Relaxed crystal structures

Sr2CuFeO6 (Fm-3m), relaxed in r2SCAN+U:
{"group": "Fm-3m", "cell": {"a": 7.666}, "sites": [["Sr", "8c", 0.25, 0.25, 0.25], ["Cu", "4a", 0, 0, 0], ["Fe", "4b", 0.5, 0.5, 0.5], ["O", "24e", 0.2528, 0, 0]]}

Ac2MnFeO6 (P-1), relaxed in r2SCAN+U:
{"group": "P-1", "cell": {"a": 5.559, "b": 5.563, "c": 5.604, "alpha": 91.33, "beta": 119.46, "gamma": 118.6}, "sites": [["Mn", "1a", 0, 0, 0], ["Fe", "1g", 0, 0.5, 0.5], ["Ac", "2i", 0.4989, 0.2492, 0.7497], ["O", "2i", 0.0269, 0.7971, 0.2746], ["O", "2i", 0.0363, 0.2867, 0.2397], ["O", "2i", 0.4776, 0.2296, 0.207]]}

Ac2MnFeO6 (P-1), relaxed in HSE06:
{"group": "P-1", "cell": {"a": 5.529, "b": 5.621, "c": 5.699, "alpha": 92.67, "beta": 119.41, "gamma": 118.7}, "sites": [["Mn", "1a", 0, 0, 0], ["Fe", "1g", 0, 0.5, 0.5], ["Ac", "2i", 0.5017, 0.2499, 0.7545], ["O", "2i", 0.0165, 0.7834, 0.3079], ["O", "2i", 0.0271, 0.2959, 0.2203], ["O", "2i", 0.4855, 0.2363, 0.2172]]}

Ac2MnFeO6 (C2/m), relaxed in r2SCAN+U:
{"group": "C2/m", "cell": {"a": 9.875, "b": 5.551, "c": 5.602, "beta": 123.86}, "sites": [["Mn", "2a", 0, 0, 0], ["Fe", "2d", 0, 0.5, 0.5], ["Ac", "4i", 0.2512, 0, 0.755], ["O", "4i", 0.262, 0, 0.3169], ["O", "8j", 0.0292, 0.2455, 0.785]]}

Ac2MnFeO6 (I4/m), relaxed in r2SCAN+U:
{"group": "I4/m", "cell": {"a": 5.673, "c": 7.877}, "sites": [["Ac", "4d", 0, 0.5, 0.25], ["Fe", "2a", 0, 0, 0], ["Mn", "2b", 0, 0, 0.5], ["O", "8h", 0.2844, 0.2086, 0], ["O", "4e", 0, 0, 0.2579]]}
